Relaxed crystal structures

Sc2GaAl (Fm-3m), relaxed in r2SCAN+rVV10:
{"group": "Fm-3m", "cell": {"a": 6.694}, "sites": [["Sc", "8c", 0.25, 0.25, 0.25], ["Al", "4a", 0, 0, 0], ["Ga", "4b", 0.5, 0.5, 0.5]]}

Sc2CoNi (Fm-3m), relaxed in r2SCAN+rVV10:
{"group": "Fm-3m", "cell": {"a": 6.292}, "sites": [["Sc", "8c", 0.25, 0.25, 0.25], ["Co", "4a", 0, 0, 0], ["Ni", "4b", 0.5, 0.5, 0.5]]}

Sc2CuZn (Fm-3m), relaxed in r2SCAN+rVV10:
{"group": "Fm-3m", "cell": {"a": 6.547}, "sites": [["Sc", "8c", 0.25, 0.25, 0.25], ["Cu", "4a", 0, 0, 0], ["Zn", "4b", 0.5, 0.5, 0.5]]}

Sc2ZnAl (Fm-3m), relaxed in r2SCAN+rVV10:
{"group": "Fm-3m", "cell": {"a": 6.698}, "sites": [["Sc", "8c", 0.25, 0.25, 0.25], ["Al", "4a", 0, 0, 0], ["Zn", "4b", 0.5, 0.5, 0.5]]}

Sc2GeSi (Amm2), relaxed in r2SCAN+rVV10:
{"group": "Amm2", "cell": {"a": 3.702, "b": 3.995, "c": 9.959}, "sites": [["Sc", "2a", 0, 0, 0.14], ["Sc", "2b", 0.5, 0, 0.8635], ["Si", "2a", 0, 0, 0.4156], ["Ge", "2b", 0.5, 0, 0.5857]]}

Sc2TcCu (Fm-3m), relaxed in r2SCAN+rVV10:
{"group": "Fm-3m", "cell": {"a": 6.422}, "sites": [["Sc", "8c", 0.25, 0.25, 0.25], ["Tc", "4a", 0, 0, 0], ["Cu", "4b", 0.5, 0.5, 0.5]]}

Sc2TcNi (Fm-3m), relaxed in r2SCAN+rVV10:
{"group": "Fm-3m", "cell": {"a": 6.342}, "sites": [["Sc", "8c", 0.25, 0.25, 0.25], ["Tc", "4a", 0, 0, 0], ["Ni", "4b", 0.5, 0.5, 0.5]]}

Sc2TcCo (Fm-3m), relaxed in r2SCAN+rVV10:
{"group": "Fm-3m", "cell": {"a": 6.374}, "sites": [["Sc", "8c", 0.25, 0.25, 0.25], ["Tc", "4a", 0, 0, 0], ["Co", "4b", 0.5, 0.5, 0.5]]}

Sc2CdZn (Fm-3m), relaxed in r2SCAN:
{"group": "Fm-3m", "cell": {"a": 6.866}, "sites": [["Sc", "8c", 0.25, 0.25, 0.25], ["Cd", "4a", 0, 0, 0], ["Zn", "4b", 0.5, 0.5, 0.5]]}

Sc2GaAl (Amm2), relaxed in r2SCAN:
{"group": "Amm2", "cell": {"a": 4.181, "b": 3.488, "c": 10.851}, "sites": [["Sc", "2a", 0, 0, 0.14], ["Sc", "2b", 0.5, 0, 0.8274], ["Al", "2a", 0, 0, 0.414], ["Ga", "2b", 0.5, 0, 0.5572]]}

Sc2TcNi (P4/mmm), relaxed in r2SCAN:
{"group": "P4/mmm", "cell": {"a": 3.216, "c": 6.29}, "sites": [["Sc", "2g", 0, 0, 0.2511], ["Tc", "1c", 0.5, 0.5, 0], ["Ni", "1d", 0.5, 0.5, 0.5]]}

Sc2TcBe (Fm-3m), relaxed in r2SCAN:
{"group": "Fm-3m", "cell": {"a": 6.413}, "sites": [["Sc", "8c", 0.25, 0.25, 0.25], ["Tc", "4a", 0, 0, 0], ["Be", "4b", 0.5, 0.5, 0.5]]}

Sc2GaSi (Amm2), relaxed in r2SCAN:
{"group": "Amm2", "cell": {"a": 3.765, "b": 4.029, "c": 10.028}, "sites": [["Sc", "2a", 0, 0, 0.14], ["Sc", "2b", 0.5, 0, 0.8628], ["Si", "2a", 0, 0, 0.4207], ["Ga", "2b", 0.5, 0, 0.5818]]}

Sc2NiCu (Fm-3m), relaxed in r2SCAN+rVV10:
{"group": "Fm-3m", "cell": {"a": 6.358}, "sites": [["Sc", "8c", 0.25, 0.25, 0.25], ["Cu", "4a", 0, 0, 0], ["Ni", "4b", 0.5, 0.5, 0.5]]}
